Relaxed structures from a DFT study of an O vacancy near the interface of amorphous HfO2 on amorphous Al2O3

They can include metastable forms and reference structures, such as a clean host or a free molecule. Learned potentials proposed many of the starting structures, and made any amorphous part.

A reaction's end (Al52H2Hf40O157, charge +2), relaxed in r2SCAN:
251
Lattice="11 0 0 0 11 0 0 0 23.3476" pbc="T T T"
Al 3.301 7.153 0.025
O 0.737 4.505 0.144
Hf 0.05 6.547 0.229
Hf 1.196 9.497 0.325
Hf 4.686 2.296 0.431
O 2.42 0.165 0.526
O 9.657 3.078 0.506
O 3.74 5.448 0.554
O 7.074 7.256 0.636
Hf 8.156 1.831 0.797
Hf 4.512 9.987 0.955
Hf 8.059 8.932 1.085
O 1.719 7.607 1.205
O 10.028 8.194 1.156
O 4.408 7.8 1.353
O 8.572 10.969 1.486
O 7.489 5 1.574
O 0.963 1.915 1.665
Hf 5.401 5.815 1.77
O 6.299 9.801 1.813
O 4.393 1.152 2.011
O 5.062 3.765 1.968
O 10.19 5.628 2.034
Hf 0.027 3.728 2.107
O 0.857 9.873 2.348
O 7.046 1.754 2.63
O 3.42 9.915 2.634
Hf 2.318 0.697 2.735
O 1.647 4.385 2.954
Hf 2.945 7.975 3.078
Hf 10.701 8.305 3.113
O 8.454 9.018 3.17
Hf 8.468 5.267 3.31
Hf 7.378 10.877 3.345
O 4.002 6.268 3.424
O 9.501 3.467 3.523
O 6.603 6.459 3.493
Hf 5.249 2.595 3.638
O 1.219 7.133 3.734
O 3.448 1.788 4.128
O 9.446 6.966 4.192
O 7.006 3.978 4.294
O 1.221 0.868 4.433
O 8.925 0.551 4.497
Hf 2.528 5.123 4.492
O 4.419 4.173 4.66
Hf 7.517 7.942 4.747
O 6.382 9.732 4.747
Hf 8.326 2.501 5.048
O 3.247 8.538 4.955
O 10.783 9.142 4.959
O 6.403 1.578 5.165
Hf 5.747 5.557 5.324
Hf 10.73 0.101 5.464
O 1.883 3.504 5.533
O 7.76 5.962 5.684
O 5.76 7.53 5.853
Hf 10.638 7.199 6.049
Hf 4.675 9.288 6.013
O 4.163 0.264 6.095
Hf 2.59 1.589 6.06
O 10.153 5.118 6.096
O 1.465 6.075 6.068
O 10.219 2.09 6.166
O 8.577 8.581 6.264
H 3.88 5.939 6.451
O 1.388 0.019 6.804
O 8.019 3.265 6.882
Hf 0.696 4.119 7.029
O 4.373 2.883 7.054
Hf 5.633 1.265 7.207
O 0.957 8.25 7.324
Hf 8.543 5.135 7.436
O 9.889 10.646 7.399
O 7.723 0.866 7.481
O 6.179 5.261 7.551
Hf 7.924 9.866 7.578
Hf 2.517 7.027 7.738
O 5.89 10.128 7.684
O 1.623 2.414 7.821
O 9.696 6.928 7.827
O 3.76 8.668 7.837
H 5.952 6.153 7.863
Hf 9.427 1.807 8.079
O 10.08 3.82 8.379
O 1.617 5.282 8.377
Hf 0.625 9.986 8.385
O 3.89 0.795 8.659
Hf 4.847 3.985 8.723
O 6.027 2.357 8.964
O 4.168 5.938 9.28
O 10.982 0.84 9.361
O 8.403 9.248 9.352
Hf 4.308 9.927 9.418
O 8.384 5.508 9.478
Hf 2.23 1.653 9.62
O 3.174 3.539 9.725
O 2.134 10.365 9.729
O 2.139 7.307 9.837
Hf 9.451 7.346 9.845
O 10.986 8.725 9.918
O 8.853 2.21 9.98
O 5.833 8.442 9.996
Hf 2.135 5.268 10.328
O 5.864 10.923 10.426
O 0.768 3.791 10.53
Hf 9.571 4.063 10.517
O 5.606 3.974 10.82
Hf 5.646 1.863 10.921
Hf 4.61 7.122 10.883
O 10.559 6.057 10.975
Hf 7.279 9.601 11.073
O 3.743 1.494 11.233
O 3.638 8.914 11.179
Hf 10.186 0.863 11.309
Hf 1.517 8.917 11.364
O 8.405 7.862 11.483
O 1.301 1.457 11.569
O 8.236 0.299 11.757
O 8.251 4.434 12.031
O 3.217 5.987 11.975
O 6.18 6.482 12.028
O 10.174 2.719 12.105
Al 6.518 4.727 12.088
O 10.988 10.133 12.097
Al 0.885 3.182 12.212
Al 2.761 1.216 12.723
O 6.483 2.095 12.734
Al 10.759 6.278 12.752
O 1.123 7.463 12.796
Al 7.523 7.32 12.982
O 6.865 9.086 12.994
O 0.688 4.794 13.06
O 2.143 10.451 13.188
O 2.257 2.913 13.346
Al 8.126 1.331 13.352
O 9.092 6.319 13.543
O 4.268 0.639 13.633
Al 2.761 6.61 13.623
O 9.837 0.74 13.662
O 6.597 4.587 13.87
Al 0.349 10.673 13.877
Al 8.386 4.541 13.994
O 3.558 8.197 13.97
Al 5.631 1.538 14.224
O 8.645 2.807 14.299
Al 3.591 10.017 14.256
O 7.03 0.463 14.536
O 4.383 5.862 14.455
Al 1.541 4.096 14.669
O 6.769 7.299 14.734
Al 6.842 9.696 14.672
O 0.879 1.201 14.877
Al 10.236 2.118 14.916
Al 4.906 7.53 15.011
Al 5.386 4.608 15.137
O 1.958 5.848 15.062
O 10.832 9.63 15.202
O 10.842 3.823 15.314
O 5.182 9.49 15.287
O 5.221 2.799 15.405
O 8.233 9.17 15.626
O 8.43 5.2 15.794
O 3.079 10.814 15.768
Al 8.212 7.3 15.904
Al 2.2 1.347 16.04
O 2.409 3.202 15.982
O 9.988 7.072 16.202
O 9.655 1.206 16.32
Al 10.258 5.186 16.43
Al 9.326 10.407 16.361
Al 0.066 8.447 16.496
O 4.306 7.328 16.671
Al 2.296 6.263 16.808
O 5.853 4.893 16.882
Al 4.343 10.308 17.003
Al 5.516 2.396 17.176
O 1.633 7.921 17.151
O 5.319 0.719 17.339
Al 7.641 4.665 17.331
O 0.743 5.497 17.345
O 7.257 2.851 17.363
O 7.357 7.163 17.489
Al 8.521 1.653 17.566
O 10.357 9.683 17.63
O 8.027 10.972 17.622
O 2.501 1.556 17.747
Al 2.542 3.397 17.777
Al 5.61 7.618 17.811
O 9.595 4.388 17.937
O 3.204 5.177 17.906
O 5.518 9.334 18.02
O 2.961 10.075 18.202
O 4.419 3.166 18.43
Al 4.915 4.982 18.46
Al 2.119 8.661 18.686
Al 6.856 10.261 18.693
O 1.176 3.542 18.95
Al 0.167 5.04 19.02
O 9.128 2.061 19.144
O 7.614 5.126 19.076
Al 2.688 0.51 19.25
O 5.329 6.589 19.188
Al 10.694 10.374 19.23
Al 7.995 6.976 19.28
O 0.855 0.635 19.544
O 9.712 6.908 19.522
O 7.611 8.856 19.52
Al 8.819 3.847 19.589
O 0.688 8.995 19.686
O 3.063 7.917 19.948
O 1.109 6.257 19.969
O 6.7 0.435 20.101
Al 0.999 2.301 20.193
O 2.752 1.989 20.301
O 5.363 4.442 20.288
Al 3.977 3.213 20.388
O 9.447 10.779 20.389
Al 8.264 1.284 20.536
O 10.269 4.242 20.541
Al 0.002 7.566 20.455
O 3.785 10.643 20.548
Al 2.683 6.311 20.779
O 7.854 3.059 20.895
Al 5.711 6.101 20.995
O 7.269 6.97 21.046
O 2.985 4.537 21.132
Al 3.98 8.892 21.145
Al 7.237 8.719 21.229
Al 5.285 0.319 21.263
O 5.066 2.253 21.437
O 5.657 9.377 21.591
Al 6.382 3.504 21.652
O 4.314 6.971 21.736
O 0.467 2.412 21.904
Al 9.545 10.621 22.13
O 0.083 8.101 22.179
O 8.47 1.001 22.318
Al 10.366 3.869 22.33
O 1.933 6.35 22.441
O 8.394 9.3 22.448
O 6.345 5.108 22.459
O 9.44 5.55 22.723
O 3.115 8.961 22.796
Al 2.497 4.56 22.901
O 0.077 10.956 22.893
O 5.18 0.409 23.049
O 2.813 2.801 23.241
Al 1.34 1.546 23.264
O 6.619 2.74 23.316
Al 7.771 5.759 23.295

A reaction's end (Al52H2Hf40O157, charge +2), relaxed in r2SCAN:
251
Lattice="11 0 0 0 11 0 0 0 23.3476" pbc="T T T"
O 0.731 4.496 0.112
Hf 0.048 6.538 0.205
Hf 1.2 9.479 0.303
O 2.435 0.15 0.524
Hf 4.68 2.34 0.45
O 9.653 3.065 0.481
O 3.757 5.435 0.497
O 7.082 7.261 0.645
Hf 8.139 1.836 0.803
Hf 4.512 9.982 0.904
Hf 8.056 8.942 1.091
O 1.734 7.583 1.15
O 10.036 8.199 1.154
O 4.411 7.829 1.287
O 7.502 4.979 1.532
O 8.563 10.984 1.508
O 0.959 1.877 1.655
Hf 5.376 5.846 1.77
O 6.292 9.824 1.795
O 4.381 1.229 2.037
O 5.067 3.807 2.001
O 10.198 5.608 2.006
Hf 0.01 3.687 2.057
O 0.95 9.788 2.36
O 7.034 1.775 2.645
O 3.494 9.952 2.626
Hf 2.358 0.71 2.738
O 1.654 4.312 2.878
Hf 2.909 8.022 3.014
Hf 10.711 8.264 3.112
Hf 8.473 5.257 3.241
O 3.881 6.276 3.246
O 8.411 9.014 3.17
Hf 7.34 10.885 3.354
O 9.506 3.444 3.487
O 6.633 6.422 3.481
Hf 5.242 2.655 3.675
O 1.224 7.057 3.656
O 9.427 6.951 4.142
O 3.454 1.856 4.153
O 7.054 3.981 4.332
O 1.252 0.837 4.432
Hf 2.455 5.175 4.367
O 8.923 0.518 4.487
O 4.412 4.324 4.716
Hf 7.456 7.924 4.706
O 6.345 9.703 4.758
O 3.201 8.523 4.917
O 10.782 9.114 4.93
Hf 8.374 2.465 5.024
O 6.403 1.571 5.154
Hf 10.751 0.074 5.463
O 1.879 3.55 5.509
Hf 5.937 5.428 5.496
O 7.86 6.037 5.744
O 5.658 7.427 5.782
Hf 4.632 9.246 5.993
O 4.128 0.226 6.079
Hf 2.589 1.618 6.072
O 10.243 2.054 6.141
O 10.158 5.13 6.137
O 1.503 6.137 6.062
Hf 10.442 7.197 6.07
O 8.575 8.572 6.217
O 1.369 0.018 6.827
H 3.708 5.723 6.751
O 8.104 3.195 6.873
Hf 0.709 4.138 7.021
O 4.361 2.84 7.056
H 4.228 6.171 7.077
Hf 5.594 1.226 7.206
O 0.737 8.307 7.348
O 9.845 10.666 7.389
O 7.674 0.83 7.5
O 6.24 5.022 7.462
Hf 8.47 5.101 7.513
Hf 7.898 9.838 7.569
O 5.856 10.057 7.672
O 1.626 2.42 7.813
Hf 2.257 7.171 7.817
O 3.692 8.619 7.819
O 9.581 6.911 7.875
Hf 9.378 1.823 8.059
O 1.683 5.267 8.35
O 10.082 3.827 8.397
Hf 0.553 10.07 8.436
O 3.889 0.747 8.656
Hf 4.984 4.006 8.736
O 6.038 2.306 8.971
O 10.97 0.869 9.367
O 4.206 5.907 9.409
O 8.377 9.258 9.356
Hf 4.299 9.878 9.416
O 8.35 5.468 9.543
Hf 2.27 1.671 9.614
O 3.237 3.509 9.682
O 2.122 10.35 9.742
O 1.977 7.283 9.827
Hf 9.42 7.346 9.883
O 10.93 8.761 9.949
O 8.856 2.21 9.987
O 5.844 8.439 10.025
Hf 2.244 5.232 10.297
O 5.831 10.898 10.442
O 0.822 3.822 10.54
Hf 9.596 4.067 10.535
O 5.671 3.953 10.825
Hf 5.666 1.841 10.929
Hf 4.695 7.094 10.947
O 10.498 6.06 11.014
O 3.607 8.843 11.141
Hf 7.276 9.616 11.089
O 3.759 1.507 11.235
Hf 10.185 0.88 11.319
Hf 1.49 8.911 11.368
O 8.4 7.889 11.515
O 1.319 1.464 11.557
O 8.224 0.318 11.769
O 3.209 6.01 11.977
O 10.207 2.725 12.11
O 8.293 4.412 12.082
Al 6.565 4.683 12.12
O 6.239 6.444 12.072
O 10.988 10.15 12.111
Al 0.916 3.194 12.213
Al 2.77 1.215 12.716
O 6.49 2.108 12.751
Al 10.757 6.275 12.774
O 1.112 7.469 12.819
Al 7.543 7.326 13.015
O 6.844 9.087 13.008
O 0.689 4.793 13.084
O 2.15 10.453 13.193
Al 8.127 1.335 13.374
O 2.276 2.914 13.351
O 4.284 0.63 13.616
O 9.095 6.333 13.576
Al 2.745 6.625 13.62
O 9.838 0.746 13.67
O 6.61 4.563 13.903
Al 0.353 10.68 13.884
Al 8.402 4.538 14.024
O 3.572 8.199 13.963
Al 5.632 1.539 14.228
O 8.653 2.802 14.324
Al 3.601 10.02 14.255
O 4.39 5.854 14.45
O 7.028 0.464 14.552
Al 1.542 4.108 14.673
Al 6.838 9.696 14.685
O 6.77 7.302 14.753
O 0.885 1.208 14.878
Al 10.245 2.12 14.927
Al 4.906 7.518 15.011
Al 5.382 4.596 15.148
O 1.967 5.859 15.066
O 10.837 9.636 15.208
O 10.846 3.826 15.327
O 5.179 9.49 15.302
O 5.216 2.778 15.43
O 8.238 9.173 15.629
O 8.44 5.202 15.813
O 3.105 10.843 15.761
Al 8.218 7.303 15.915
Al 2.209 1.364 16.034
O 2.416 3.214 15.98
O 9.992 7.075 16.215
O 9.67 1.207 16.333
Al 10.268 5.194 16.439
Al 9.327 10.41 16.37
Al 0.068 8.45 16.498
O 4.289 7.31 16.667
Al 2.321 6.274 16.809
O 5.857 4.897 16.886
Al 4.341 10.311 17.005
O 1.635 7.926 17.146
Al 5.528 2.378 17.197
Al 7.64 4.673 17.34
O 0.763 5.495 17.339
O 5.355 0.695 17.411
O 7.264 2.855 17.373
O 7.352 7.171 17.491
Al 8.533 1.657 17.573
O 10.356 9.681 17.635
O 8.028 10.979 17.626
O 2.523 1.562 17.739
Al 2.554 3.402 17.772
Al 5.601 7.612 17.802
O 3.212 5.178 17.919
O 9.613 4.399 17.951
O 5.494 9.32 18.015
O 2.95 10.082 18.187
O 4.426 3.162 18.428
Al 4.924 4.979 18.465
Al 2.113 8.668 18.678
Al 6.809 10.301 18.672
O 1.188 3.531 18.943
Al 0.187 5.023 19.006
O 7.622 5.139 19.081
Al 2.693 0.513 19.239
O 9.132 2.07 19.151
O 5.336 6.59 19.183
Al 10.693 10.378 19.232
Al 7.976 7.008 19.284
O 0.859 0.638 19.526
O 9.685 6.965 19.532
O 7.562 8.888 19.519
Al 8.826 3.859 19.593
O 0.697 9.008 19.692
O 1.099 6.268 19.942
O 3.07 7.917 19.92
O 6.696 0.449 20.112
Al 1.005 2.295 20.187
O 2.757 1.982 20.301
O 5.366 4.444 20.276
Al 3.981 3.211 20.376
Al 10.997 7.578 20.447
O 9.452 10.788 20.395
Al 8.265 1.29 20.541
O 10.286 4.25 20.531
O 3.803 10.645 20.527
Al 2.679 6.309 20.743
O 7.87 3.07 20.907
Al 5.712 6.106 20.984
O 2.979 4.534 21.098
O 7.258 6.996 21.052
Al 3.982 8.894 21.123
Al 7.222 8.748 21.232
Al 5.279 0.344 21.272
O 5.07 2.266 21.429
Al 6.384 3.511 21.646
O 5.642 9.395 21.643
O 4.311 6.978 21.708
O 0.463 2.396 21.893
Al 9.543 10.627 22.135
O 0.082 8.105 22.173
O 8.459 1 22.326
Al 10.363 3.862 22.309
O 6.345 5.117 22.436
O 1.926 6.337 22.403
O 8.392 9.308 22.451
O 9.435 5.55 22.703
O 3.087 8.96 22.751
Al 2.491 4.556 22.867
O 0.077 10.953 22.901
O 5.17 0.453 23.058
O 2.804 2.798 23.227
Al 1.345 1.526 23.254
O 6.612 2.757 23.319
Al 7.764 5.773 23.269
Al 3.296 7.144 23.331

A reaction's end (Al52H2Hf40O157, charge +2), relaxed in r2SCAN:
251
Lattice="11 0 0 0 11 0 0 0 23.3476" pbc="T T T"
O 0.724 4.481 0.09
Hf 0.051 6.523 0.171
Hf 1.177 9.449 0.344
Hf 4.675 2.359 0.448
O 2.416 0.127 0.531
O 9.667 3.063 0.496
O 3.757 5.403 0.474
O 7.104 7.263 0.638
Hf 8.154 1.829 0.801
Hf 4.535 9.945 0.822
Hf 8.085 8.951 1.104
O 1.71 7.513 1.199
O 4.431 7.813 1.227
O 10.084 8.213 1.165
O 7.569 4.974 1.5
O 8.588 10.986 1.511
O 0.945 1.843 1.662
Hf 5.413 5.84 1.718
O 6.307 9.865 1.711
O 4.396 1.272 2.042
Hf 0.051 3.689 2.049
O 5.119 3.812 1.978
O 10.3 5.692 2.055
O 1.03 9.653 2.419
O 3.549 9.951 2.543
Hf 2.396 0.692 2.722
O 7.08 1.793 2.651
O 1.762 4.232 2.744
Hf 2.955 8.037 2.996
Hf 10.836 8.01 3.09
Hf 8.455 5.255 3.238
O 3.952 6.296 3.175
O 8.306 9.01 3.157
O 6.629 6.384 3.442
Hf 7.33 10.877 3.351
O 9.564 3.488 3.522
Hf 5.286 2.652 3.655
O 1.367 6.907 3.782
O 3.465 1.878 4.143
O 9.368 6.971 4.128
Hf 2.614 5.092 4.24
O 1.272 0.811 4.408
O 7.108 3.993 4.369
O 8.943 0.51 4.471
O 4.512 4.308 4.641
Hf 7.305 7.92 4.617
O 6.19 9.679 4.632
O 3.169 8.715 4.83
O 10.769 9.056 4.864
Hf 8.401 2.461 5.001
O 6.435 1.548 5.147
Hf 10.766 0.033 5.417
O 1.826 3.598 5.491
Hf 5.932 5.397 5.681
O 7.893 6.102 5.795
O 5.59 7.388 5.779
Hf 2.61 1.618 6.035
Hf 4.592 9.246 5.98
O 4.121 0.224 6.092
O 2.649 6.184 6.089
Hf 10.08 7.468 6.132
O 8.409 8.755 6.067
O 10.315 2.026 6.162
O 10.416 5.472 6.349
H 3.402 5.618 6.49
O 8.216 3.223 6.829
O 1.383 10.978 6.802
O 4.334 2.769 6.955
H 4.402 5.173 6.968
Hf 0.689 4.021 7.074
Hf 5.602 1.209 7.2
O 0.693 8.184 7.311
O 9.864 10.584 7.354
O 7.692 0.803 7.526
O 6.495 4.984 7.615
Hf 8.543 5.148 7.579
Hf 7.895 9.813 7.666
O 5.867 10.054 7.665
O 1.66 2.383 7.818
O 3.644 8.71 7.842
Hf 2.301 7.208 7.881
O 9.174 7.25 7.934
Hf 9.382 1.792 8.059
O 1.581 5.306 8.311
O 10.086 3.796 8.406
Hf 0.58 10.057 8.412
Hf 4.905 4.092 8.568
O 3.914 0.769 8.69
O 6 2.383 8.889
O 10.967 0.834 9.343
O 4.139 5.966 9.342
Hf 4.313 9.909 9.443
O 8.437 9.437 9.5
Hf 2.286 1.666 9.64
O 3.235 3.531 9.649
O 8.467 5.491 9.58
O 2.131 10.364 9.755
O 2 7.295 9.89
O 10.97 8.76 9.941
O 8.874 2.205 9.985
Hf 9.416 7.414 9.961
O 5.853 8.467 10.024
Hf 2.226 5.24 10.28
O 0.826 3.806 10.544
O 5.834 10.966 10.451
Hf 9.62 4.064 10.562
O 5.658 4.038 10.78
Hf 5.624 1.949 10.854
Hf 4.687 7.096 10.92
O 10.532 6.082 11.033
Hf 7.242 9.677 11.143
O 3.739 1.552 11.249
O 3.628 8.857 11.162
Hf 10.176 0.862 11.313
Hf 1.506 8.919 11.391
O 1.306 1.451 11.561
O 8.385 7.931 11.559
O 8.226 0.346 11.804
O 3.215 5.993 11.964
O 10.206 2.709 12.119
O 8.295 4.419 12.075
Al 6.564 4.712 12.096
O 6.233 6.475 12.064
O 10.972 10.138 12.118
Al 0.912 3.184 12.223
Al 2.759 1.215 12.726
O 6.461 2.133 12.698
Al 10.77 6.281 12.792
O 1.129 7.473 12.84
Al 7.522 7.345 13.042
O 6.819 9.104 13.05
O 0.68 4.784 13.089
O 2.139 10.448 13.188
Al 8.118 1.367 13.364
O 2.267 2.908 13.359
O 4.264 0.634 13.623
O 9.095 6.338 13.579
Al 2.762 6.619 13.618
O 9.826 0.749 13.683
O 6.609 4.586 13.883
Al 0.336 10.683 13.887
Al 8.399 4.555 14.018
O 3.573 8.205 13.968
Al 5.611 1.574 14.185
O 8.646 2.82 14.32
Al 3.59 10.021 14.257
O 4.388 5.87 14.446
O 7.006 0.508 14.541
Al 1.535 4.104 14.678
Al 6.824 9.748 14.706
O 6.764 7.284 14.77
O 0.875 1.206 14.882
Al 10.232 2.122 14.93
Al 4.907 7.532 15.018
Al 5.389 4.618 15.135
O 1.97 5.853 15.063
O 10.823 9.636 15.209
O 10.841 3.823 15.334
O 5.172 9.502 15.317
O 5.209 2.807 15.4
O 8.221 9.187 15.63
O 8.435 5.203 15.816
O 3.079 10.83 15.761
Al 8.209 7.312 15.925
Al 2.201 1.358 16.035
O 2.413 3.211 15.982
O 9.984 7.078 16.217
O 9.65 1.206 16.334
Al 10.258 5.193 16.44
Al 9.325 10.409 16.369
Al 0.063 8.45 16.496
O 4.295 7.319 16.674
Al 2.311 6.27 16.805
O 5.855 4.902 16.881
Al 4.34 10.317 16.996
O 1.63 7.923 17.137
Al 5.515 2.395 17.166
Al 7.636 4.667 17.338
O 0.757 5.491 17.337
O 5.326 0.719 17.367
O 7.254 2.855 17.362
O 7.352 7.187 17.503
Al 8.509 1.647 17.573
O 10.352 9.678 17.634
O 8.019 10.965 17.638
O 2.515 1.559 17.738
Al 2.554 3.399 17.77
Al 5.602 7.629 17.81
O 3.206 5.187 17.922
O 9.612 4.396 17.954
O 5.497 9.339 18.022
O 2.951 10.077 18.183
O 4.42 3.171 18.418
Al 4.923 4.99 18.459
Al 2.113 8.663 18.668
Al 6.826 10.274 18.702
O 1.191 3.523 18.943
Al 0.186 5.008 19.002
O 9.113 2.064 19.147
O 7.618 5.133 19.08
Al 2.691 0.506 19.231
O 5.352 6.597 19.188
Al 10.694 10.373 19.228
Al 7.959 6.996 19.3
O 0.859 0.631 19.524
O 9.666 6.97 19.542
Al 8.825 3.853 19.591
O 7.529 8.86 19.562
O 0.697 9.001 19.683
O 1.085 6.261 19.938
O 3.065 7.902 19.907
O 6.692 0.434 20.124
Al 1.01 2.286 20.188
O 2.763 1.971 20.295
O 5.364 4.448 20.272
Al 3.98 3.21 20.358
Al 10.99 7.576 20.439
O 9.449 10.779 20.385
Al 8.264 1.285 20.544
O 10.287 4.234 20.527
O 3.801 10.628 20.521
Al 2.667 6.296 20.732
O 7.874 3.072 20.913
Al 5.698 6.095 20.991
O 2.969 4.523 21.086
O 7.258 6.966 21.096
Al 3.958 8.88 21.124
Al 5.26 0.361 21.261
Al 7.197 8.724 21.279
O 5.074 2.27 21.402
Al 6.384 3.504 21.648
O 4.296 6.965 21.698
O 5.613 9.374 21.701
O 0.452 2.368 21.889
Al 9.547 10.614 22.125
O 0.075 8.095 22.166
O 8.477 0.996 22.321
Al 10.359 3.838 22.304
O 1.919 6.324 22.395
O 8.399 9.3 22.449
O 6.317 5.105 22.46
O 9.44 5.532 22.695
O 3.034 8.922 22.742
Al 2.485 4.532 22.858
O 0.072 10.925 22.915
O 5.129 0.478 23.034
O 2.79 2.775 23.216
Al 7.769 5.789 23.226
Al 1.331 1.497 23.257
O 6.619 2.732 23.306
Al 3.292 7.11 23.321
